Relaxed structures: Pm-3m TbMg(110) on Fm-3m CoSi2(110)

2 cells of TbMg(110) on 2 of CoSi2(110), with [1-1-1] along [1-1-2]; the film is strained by −0.9% and −0.9% in the plane and +0.5% along its normal. The learned potential PET-MAD placed the film on the substrate, for up to three pairs of terminations. DFT then relaxed up to 6 Å on each side of the interface, with the rest of the substrate held and the rest of the film rigid, and the same atoms of each slab alone.

The interface (14 Co, 10 Mg, 28 Si and 10 Tb atoms), relaxed in r2SCAN+rVV10:
62
Lattice="3.7533 5.3079 0 -3.7533 5.3079 0 0 0 38.4" pbc="T T F"
Si -1.88 4.032 7.241
Si 1.873 4.032 7.241
Co -0.005 5.311 7.178
Co 3.749 5.311 7.178
Si -1.879 6.587 7.247
Si 1.874 6.587 7.247
Si 0 1.322 9.021
Co -1.877 2.657 9.047
Co 1.876 2.656 9.047
Si 0 3.993 9.021
Si 0 6.63 9.021
Si 0 9.3 9.021
Si -1.877 3.987 10.922
Si 1.876 3.986 10.922
Co -0.002 5.309 10.888
Co 3.751 5.308 10.888
Si -1.877 6.635 10.921
Si 1.876 6.635 10.921
Si 0 1.327 12.772
Co -1.877 2.654 12.772
Co 1.877 2.654 12.772
Si 0 3.981 12.772
Si 0 6.635 12.772
Si 0 9.289 12.772
Si -1.876 3.987 14.646
Si 1.877 3.987 14.646
Si -1.876 6.628 14.645
Si 1.877 6.628 14.645
Co 0 0 14.661
Co 0 5.308 14.661
Si 0.001 1.298 16.55
Co -1.876 2.653 16.509
Si 0.001 4.008 16.549
Si 0.001 6.606 16.55
Co -1.876 7.961 16.509
Si 0.001 9.316 16.549
Si -1.876 3.985 18.347
Si 1.878 3.985 18.347
Si -1.876 6.628 18.347
Si 1.877 6.628 18.347
Co -3.752 5.307 18.506
Co 0.001 5.307 18.506
Tb 0.001 2.653 20.26
Tb 0.001 7.96 20.262
Mg -1.877 5.306 20.663
Mg 1.878 5.306 20.663
Mg -1.878 7.954 23.072
Mg 1.88 7.954 23.072
Tb 0.001 5.302 23.298
Tb 0.001 10.605 23.299
Tb 0.001 2.647 25.915
Mg -1.875 5.301 25.915
Mg 1.878 5.301 25.915
Tb 0.001 7.955 25.915
Tb -0.004 5.3 28.645
Mg -1.876 7.955 28.557
Mg 1.877 7.955 28.557
Tb -0.004 10.608 28.645
Tb 0.001 2.637 31.176
Tb 0.001 7.944 31.176
Mg -1.877 5.291 31.331
Mg 1.877 5.291 31.331

The strained slab of Pm-3m TbMg(110) alone (10 Mg and 10 Tb atoms), relaxed in r2SCAN+rVV10:
20
Lattice="3.7533 5.3079 0 -3.7533 5.3079 0 0 0 24" pbc="T T F"
Mg -1.875 5.298 6.573
Mg 1.878 5.298 6.573
Tb 0.002 2.645 6.799
Tb 0.002 7.953 6.799
Tb 0.001 5.302 9.264
Tb 0.001 10.61 9.264
Mg -1.875 7.956 9.381
Mg 1.878 7.956 9.381
Tb 0.002 2.65 12.002
Mg -1.874 5.304 12.002
Mg 1.879 5.304 12.002
Tb 0.002 7.958 12.002
Mg -1.875 7.958 14.645
Mg 1.878 7.957 14.645
Tb -0.002 5.302 14.733
Tb -0.002 10.61 14.733
Tb 0.002 2.639 17.264
Tb 0.002 7.947 17.264
Mg -1.876 5.294 17.419
Mg 1.878 5.294 17.419
